Relaxed structures: R-3c LaAlO3(11-20) on Fdd2 Au2O3(010)

2 cells of LaAlO3(11-20) on 4 of Au2O3(010), with [2-201] along [001]; the film is strained by +1.8% and −1.3% in the plane and −0.2% along its normal. The learned potential PET-MAD placed the film on the substrate, for up to three pairs of terminations. DFT then relaxed up to 6 Å on each side of the interface, with the rest of the substrate held and the rest of the film rigid, and the same atoms of each slab alone.

The interface (28 Al, 56 Au, 28 La and 168 O atoms), relaxed in r2SCAN+rVV10:
280
Lattice="-7.6936 0 0 0 -10.5419 0 0 0 56" pbc="T T F"
O -4.677 -7.88 7.598
O -0.831 -7.88 7.598
O -6.601 -2.609 7.598
O -2.754 -2.609 7.598
Au -7.131 -9.151 8.112
Au -3.284 -9.151 8.112
Au -5.208 -3.88 8.112
Au -1.361 -3.88 8.112
O -3.851 -5.275 8.378
O -0.004 -5.275 8.378
O -5.774 -0.004 8.378
O -1.927 -0.004 8.378
Au -5.006 -6.694 9.116
Au -1.159 -6.694 9.116
Au -6.929 -1.423 9.116
Au -3.083 -1.423 9.116
O -6.367 -8.088 9.738
O -2.52 -8.088 9.738
O -4.443 -2.818 9.738
O -0.597 -2.818 9.738
O -5.314 -5.454 10.753
O -1.467 -5.454 10.753
O -7.237 -0.183 10.753
O -3.391 -0.183 10.753
Au -5.818 -9.307 11.236
Au -1.972 -9.307 11.236
Au -3.895 -4.036 11.236
Au -0.048 -4.036 11.236
O -4.562 -7.913 11.825
O -0.716 -7.913 11.825
O -6.486 -2.642 11.825
O -2.639 -2.642 11.825
Au -5.796 -6.505 12.397
Au -1.95 -6.505 12.397
Au -3.873 -1.234 12.397
Au -0.026 -1.234 12.397
O -5.288 -10.35 12.873
O -1.442 -10.35 12.873
O -7.212 -5.079 12.873
O -3.365 -5.079 12.873
O -6.25 -7.715 13.972
O -2.403 -7.715 13.972
O -4.327 -2.444 13.972
O -0.48 -2.444 13.972
Au -4.83 -9.141 14.442
Au -0.983 -9.141 14.442
Au -6.753 -3.87 14.442
Au -2.907 -3.87 14.442
O -5.51 -5.271 15.03
O -1.663 -5.271 15.03
O -7.433 0 15.03
O -3.586 0 15.03
Au -6.753 -6.672 15.617
Au -2.907 -6.672 15.617
Au -4.83 -1.401 15.617
Au -0.983 -1.401 15.617
O -4.327 -8.098 16.088
O -0.48 -8.098 16.088
O -6.25 -2.827 16.088
O -2.403 -2.827 16.088
O -7.212 -5.463 17.187
O -3.365 -5.463 17.187
O -5.288 -0.192 17.187
O -1.442 -0.192 17.187
Au -3.868 -9.307 17.658
Au -0.021 -9.307 17.658
Au -5.792 -4.037 17.658
Au -1.945 -4.037 17.658
O -6.472 -7.907 18.245
O -2.625 -7.907 18.245
O -4.548 -2.635 18.245
O -0.701 -2.635 18.245
Au -3.868 -6.505 18.833
Au -0.021 -6.505 18.833
Au -5.792 -1.234 18.833
Au -1.945 -1.234 18.833
O -7.212 -10.35 19.304
O -3.365 -10.35 19.304
O -5.288 -5.079 19.304
O -1.442 -5.079 19.304
O -4.327 -7.715 20.402
O -0.48 -7.715 20.402
O -6.25 -2.444 20.402
O -2.403 -2.444 20.402
Au -6.753 -9.141 20.873
Au -2.907 -9.141 20.873
Au -4.83 -3.87 20.873
Au -0.983 -3.87 20.873
O -7.433 -5.271 21.461
O -3.586 -5.271 21.461
O -5.51 0 21.461
O -1.663 0 21.461
Au -4.83 -6.672 22.048
Au -0.983 -6.672 22.048
Au -6.753 -1.401 22.048
Au -2.907 -1.401 22.048
O -6.25 -8.098 22.519
O -2.403 -8.098 22.519
O -4.327 -2.827 22.519
O -0.48 -2.827 22.519
O -5.288 -5.463 23.618
O -1.442 -5.463 23.618
O -7.212 -0.192 23.618
O -3.365 -0.192 23.618
Au -5.789 -9.319 24.122
Au -1.964 -9.303 24.087
Au -0.02 -4.05 24.058
Au -3.879 -4.03 24.088
O -4.514 -7.94 24.68
O -0.716 -7.909 24.662
O -6.53 -2.619 24.692
O -2.669 -2.615 24.658
Au -5.744 -6.528 25.238
Au -1.941 -6.497 25.235
Au -0.104 -1.225 25.237
Au -3.908 -1.238 25.288
O -7.2 -5.163 25.642
O -1.488 -10.339 25.737
O -3.348 -5.062 25.729
O -5.302 -10.346 25.817
O -0.722 -2.414 26.727
O -6.151 -7.704 26.794
O -2.394 -7.696 26.765
O -4.396 -2.488 26.815
Au -6.962 -3.907 27.174
Au -1.007 -9.149 27.33
Au -2.986 -3.874 27.346
Au -4.75 -9.126 27.428
O -1.537 -5.126 27.843
O -5.671 -5.201 28.001
O -7.666 -0.073 28.133
Au -2.623 -6.662 28.449
Au -1.363 -1.445 28.444
O -3.902 -0.094 28.367
Au -6.733 -6.815 28.492
Au -5.309 -1.474 28.499
O -6.878 -2.665 28.645
O -0.443 -8.198 28.962
O -3.895 -8.1 28.97
O -2.562 -2.938 29.055
O -2.004 -0.51 30.11
O -2.327 -5.735 30.235
La -0.297 -4.128 30.308
O -6.954 -6.206 30.385
O -5.882 -8.667 30.476
O -5.779 -3.292 30.504
La -0.074 -9.762 30.934
La -3.949 -9.687 30.959
O -0.115 -1.792 31.322
La -4.072 -4.353 31.367
Al -5.856 -7.126 31.489
Al -2.336 -6.9 31.537
O -3.999 -1.696 31.517
Al -2.083 -1.674 31.508
O -4.072 -7.091 31.628
Al -5.937 -1.883 31.586
O -1.761 -8.46 32.043
O -2.013 -3.29 32.324
O -5.999 -0.254 32.429
O -5.949 -5.594 32.635
O -6.23 -8.123 32.933
O -1.992 -5.896 32.913
O -1.998 -0.551 32.88
O -5.933 -2.846 33.059
O -3.982 -9.541 33.798
O -3.97 -4.357 33.923
Al -2.084 -9.678 34.043
Al -5.964 -9.624 33.954
Al -5.963 -4.372 34.043
Al -2.06 -4.378 33.998
La -4.103 -6.988 34.134
La -0.17 -6.956 34.112
La -4.012 -1.704 34.079
La -0.149 -1.747 34.056
O -0.199 -9.674 34.215
O -0.177 -4.355 34.232
O -2.171 -8.187 35.19
O -2.159 -2.899 35.203
O -5.827 -0.515 35.216
O -5.856 -5.779 35.306
O -5.832 -8.439 35.5
O -2.19 -5.554 35.518
O -2.231 -0.275 35.519
O -5.841 -3.186 35.559
O -0.169 -6.995 36.578
O -0.169 -1.724 36.578
La -4.017 -9.632 36.715
La -0.171 -9.632 36.722
Al -5.939 -6.996 36.719
Al -2.092 -6.996 36.719
La -4.017 -4.361 36.715
La -0.171 -4.361 36.722
Al -5.939 -1.725 36.719
Al -2.092 -1.725 36.719
O -4.016 -6.999 36.858
O -4.016 -1.728 36.858
O -1.988 -8.408 37.958
O -6.037 -5.583 37.957
O -1.988 -3.137 37.958
O -6.037 -0.312 37.957
O -1.992 -5.774 38.149
O -1.992 -0.503 38.149
O -6.04 -8.218 38.15
O -6.04 -2.947 38.15
O -4.016 -9.631 39.248
O -4.016 -4.36 39.248
Al -5.939 -9.631 39.389
Al -2.092 -9.632 39.389
La -4.018 -6.996 39.392
La -0.171 -6.997 39.385
Al -5.939 -4.361 39.389
Al -2.092 -4.361 39.389
La -4.018 -1.725 39.392
La -0.171 -1.726 39.385
O -0.169 -9.634 39.528
O -0.169 -4.364 39.528
O -2.19 -8.218 40.627
O -5.835 -5.773 40.628
O -2.19 -2.947 40.627
O -5.835 -0.502 40.628
O -5.839 -8.409 40.819
O -2.193 -5.582 40.82
O -5.839 -3.138 40.819
O -2.193 -0.311 40.82
O -0.169 -6.995 41.918
O -0.169 -1.724 41.918
La -4.017 -9.632 42.055
La -0.171 -9.632 42.062
Al -5.939 -6.996 42.059
Al -2.092 -6.996 42.059
La -4.017 -4.361 42.055
La -0.171 -4.361 42.062
Al -5.939 -1.725 42.059
Al -2.092 -1.725 42.059
O -4.016 -6.999 42.198
O -4.016 -1.728 42.198
O -2.012 -8.467 43.227
O -6.014 -5.526 43.228
O -2.012 -3.196 43.227
O -6.014 -0.255 43.228
O -6.012 -8.177 43.539
O -2.02 -5.815 43.539
O -6.012 -2.906 43.539
O -2.02 -0.544 43.539
Al -5.947 -9.626 44.729
O -4.016 -9.63 44.653
Al -2.084 -9.637 44.729
La -4.019 -6.994 44.705
La -0.171 -6.995 44.721
Al -5.947 -4.355 44.729
O -4.016 -4.359 44.653
Al -2.084 -4.366 44.729
La -4.019 -1.723 44.705
La -0.171 -1.724 44.721
O -0.169 -9.633 44.82
O -0.169 -4.362 44.82
O -2.134 -8.152 45.788
O -5.895 -5.839 45.789
O -2.134 -2.881 45.788
O -5.895 -0.568 45.789
O -5.901 -8.439 46.331
O -2.132 -5.55 46.332
O -5.901 -3.168 46.331
O -2.132 -0.279 46.332
Al -2.108 -7.193 47.297
Al -5.922 -6.798 47.299
Al -2.108 -1.922 47.297
Al -5.922 -1.527 47.299
O -0.17 -6.995 47.357
O -0.17 -1.724 47.357
La -4.018 -9.629 47.497
La -0.17 -9.629 47.461
O -4.016 -6.996 47.456
La -4.018 -4.358 47.497
La -0.17 -4.358 47.461
O -4.016 -1.725 47.456
O -2.079 -8.636 48.402
O -5.955 -5.358 48.404
O -2.079 -3.365 48.402
O -5.955 -0.087 48.404

The strained slab of R-3c LaAlO3(11-20) alone (28 Al, 28 La and 84 O atoms), relaxed in r2SCAN+rVV10:
140
Lattice="-7.6936 0 0 0 -10.5419 0 0 0 32" pbc="T T F"
O -5.868 -8.682 6.978
O -2.047 -5.428 6.978
O -5.868 -3.41 6.977
O -2.047 -0.158 6.978
La -3.958 -9.692 7.903
La -0.111 -9.691 7.876
O -0.111 -7.056 7.934
La -3.958 -4.42 7.903
La -0.111 -4.42 7.875
O -0.111 -1.784 7.935
O -3.957 -7.055 8.023
O -3.957 -1.785 8.023
Al -5.897 -7.254 8.083
Al -2.018 -6.857 8.083
Al -5.897 -1.982 8.083
Al -2.018 -1.587 8.083
O -1.999 -8.503 9.037
O -5.916 -5.608 9.037
O -1.998 -3.232 9.038
O -5.916 -0.337 9.037
O -5.923 -8.209 9.592
O -1.993 -5.902 9.592
O -5.923 -2.938 9.592
O -1.993 -0.631 9.592
O -3.958 -4.42 10.549
O -3.958 -9.691 10.55
Al -5.871 -9.694 10.652
Al -2.044 -9.688 10.652
O -0.111 -9.692 10.718
La -3.957 -7.056 10.656
La -0.111 -7.056 10.676
Al -5.871 -4.423 10.652
Al -2.044 -4.417 10.652
O -0.111 -4.421 10.719
La -3.958 -1.785 10.656
La -0.111 -1.785 10.676
O -2.104 -8.233 11.835
O -5.809 -5.879 11.835
O -2.104 -2.962 11.835
O -5.809 -0.608 11.835
O -5.805 -8.53 12.157
O -2.113 -5.583 12.157
O -5.804 -3.258 12.157
O -2.113 -0.311 12.157
O -0.111 -7.055 13.19
O -0.111 -1.784 13.19
La -3.959 -9.692 13.327
La -0.113 -9.691 13.334
Al -5.881 -7.056 13.33
Al -2.034 -7.056 13.33
La -3.959 -4.421 13.327
La -0.113 -4.42 13.334
Al -5.881 -1.785 13.33
Al -2.034 -1.785 13.33
O -3.958 -7.059 13.47
O -3.958 -1.788 13.47
O -1.93 -8.468 14.57
O -5.979 -5.642 14.569
O -1.93 -3.197 14.57
O -5.979 -0.371 14.569
O -5.982 -8.277 14.762
O -1.934 -5.833 14.761
O -5.982 -3.006 14.762
O -1.934 -0.562 14.761
O -3.957 -9.69 15.86
O -3.957 -4.419 15.86
Al -5.881 -9.691 16
Al -2.034 -9.691 16
La -3.96 -7.056 16.004
La -0.112 -7.056 15.997
Al -5.881 -4.42 16
Al -2.034 -4.42 16
La -3.96 -1.785 16.004
La -0.112 -1.785 15.997
O -0.111 -9.694 16.14
O -0.111 -4.423 16.14
O -2.132 -8.278 17.239
O -5.777 -5.832 17.24
O -2.132 -3.007 17.239
O -5.777 -0.561 17.24
O -5.781 -8.469 17.431
O -2.135 -5.642 17.432
O -5.781 -3.198 17.431
O -2.135 -0.371 17.432
O -0.111 -7.055 18.529
O -0.111 -1.784 18.529
La -3.959 -9.692 18.667
La -0.113 -9.691 18.674
Al -5.881 -7.056 18.67
Al -2.034 -7.056 18.67
La -3.959 -4.421 18.667
La -0.113 -4.42 18.674
Al -5.881 -1.785 18.67
Al -2.034 -1.785 18.67
O -3.958 -7.059 18.809
O -3.958 -1.788 18.809
O -1.954 -8.527 19.839
O -5.956 -5.585 19.84
O -1.954 -3.256 19.839
O -5.956 -0.314 19.84
O -5.954 -8.237 20.15
O -1.962 -5.874 20.151
O -5.954 -2.966 20.15
O -1.962 -0.603 20.151
Al -5.889 -9.685 21.34
O -3.958 -9.69 21.264
Al -2.026 -9.696 21.34
La -3.961 -7.054 21.316
La -0.112 -7.054 21.333
Al -5.889 -4.414 21.34
O -3.958 -4.419 21.264
Al -2.026 -4.425 21.34
La -3.961 -1.783 21.316
La -0.112 -1.783 21.333
O -0.111 -9.693 21.431
O -0.111 -4.422 21.431
O -2.076 -8.211 22.399
O -5.837 -5.899 22.401
O -2.076 -2.94 22.399
O -5.837 -0.628 22.401
O -5.843 -8.499 22.943
O -2.074 -5.609 22.943
O -5.843 -3.228 22.943
O -2.074 -0.338 22.943
Al -2.05 -7.252 23.909
Al -5.864 -6.857 23.911
Al -2.05 -1.981 23.909
Al -5.864 -1.586 23.911
O -0.112 -7.055 23.969
O -0.112 -1.784 23.969
La -3.96 -9.689 24.108
La -0.112 -9.688 24.073
O -3.958 -7.055 24.068
La -3.96 -4.418 24.108
La -0.112 -4.417 24.073
O -3.958 -1.784 24.068
O -2.021 -8.695 25.014
O -5.896 -5.417 25.016
O -2.021 -3.424 25.014
O -5.896 -0.146 25.016
